Relaxed structures: In0.125Al0.125Ga0.75Sb/AlAs0.125Sb0.875 on GaSb(001)

Each layer is strained to the substrate's lattice, and an alloy is one quasirandom cell.

A superlattice of the two layers (Al27As4Ga17In4Sb44), relaxed in r2SCAN:
96
Lattice="8.6394 0 0 0 8.6394 0 0 0 36.9535" pbc="T T T"
Ga 4.289 0.113 0.731
Ga 4.256 4.191 0.684
Al 0.021 0.033 0.811
In 0.052 4.293 0.754
Sb 6.449 0.112 2.26
Sb 6.369 4.195 2.267
Sb 2.185 0.021 2.361
Sb 2.263 4.296 2.422
Ga 2.18 2.142 3.942
Ga 6.457 2.152 3.92
Ga 2.208 6.494 3.909
In 6.437 6.474 3.854
Sb 8.636 2.163 5.447
Sb 4.321 2.15 5.484
Sb 0.074 6.472 5.475
Sb 4.249 6.481 5.553
Ga 0.012 0.005 7
Ga 4.31 0.013 7.028
Ga 0.015 4.31 7.011
Ga 4.306 4.299 7.036
Sb 6.482 4.312 8.547
Sb 6.473 8.638 8.529
Sb 2.169 0.01 8.555
Sb 2.159 4.312 8.576
Ga 6.459 2.145 10.079
Ga 2.178 2.152 10.09
Ga 2.184 6.491 10.097
Al 6.464 6.485 10.09
Sb 0.006 2.09 11.563
Sb 0.007 6.554 11.592
Sb 4.31 2.165 11.655
Sb 4.32 6.474 11.682
Al 0.023 0.017 13.192
Ga 4.303 0.011 13.205
In 0.003 4.307 13.228
Ga 4.314 4.309 13.231
Sb 6.48 0.082 14.7
Sb 6.392 4.244 14.849
Sb 2.167 8.637 14.776
Sb 2.245 4.327 14.865
Ga 2.186 2.139 16.336
Ga 6.459 2.107 16.385
Ga 2.178 6.504 16.365
In 6.484 6.539 16.422
Sb 0.029 2.131 17.879
Sb 4.297 2.112 17.92
Sb 0.125 6.511 18.03
Sb 4.213 6.532 18.018
Al 4.296 4.299 19.425
Al 0.03 4.27 19.458
Al 4.191 0.029 19.573
Al 0.139 0.057 19.566
Sb 6.475 0.032 20.972
As 2.176 0.055 21.042
Sb 2.182 4.279 21.016
Sb 6.463 4.29 20.962
Al 2.168 6.585 22.396
Al 2.258 2.071 22.532
Al 6.479 6.482 22.462
Al 6.369 2.156 22.568
Sb 0.003 2.148 23.985
As 4.307 2.142 23.992
Sb 0.019 6.495 23.97
Sb 4.306 6.493 23.978
Al 4.322 0.1 25.443
Al 4.307 4.215 25.421
Al 8.634 0.002 25.53
Al 0.008 4.32 25.506
Sb 2.179 0.016 27.028
Sb 6.457 0.015 27.035
Sb 2.177 4.305 27.021
Sb 6.46 4.306 27.029
Al 6.483 2.149 28.607
Al 2.155 2.164 28.583
Al 2.17 6.476 28.559
Al 6.467 6.493 28.583
Sb 4.304 2.151 30.13
Sb 0.013 6.497 30.144
Sb 4.304 6.492 30.124
Sb 0.015 2.144 30.15
Al 4.317 4.325 31.645
Al 0 4.31 31.68
Al 4.217 8.637 31.689
Al 0.104 0.013 31.751
As 2.2 0.015 33.152
Sb 6.44 0.016 33.165
Sb 2.181 4.316 33.205
Sb 6.456 4.298 33.219
Al 2.278 2.042 34.641
Al 2.188 6.611 34.594
Al 6.453 6.5 34.701
Al 6.34 2.131 34.778
Sb 0.036 2.05 36.08
Sb 0.029 6.592 36.14
As 4.261 2.126 36.179
Sb 4.288 6.496 36.235
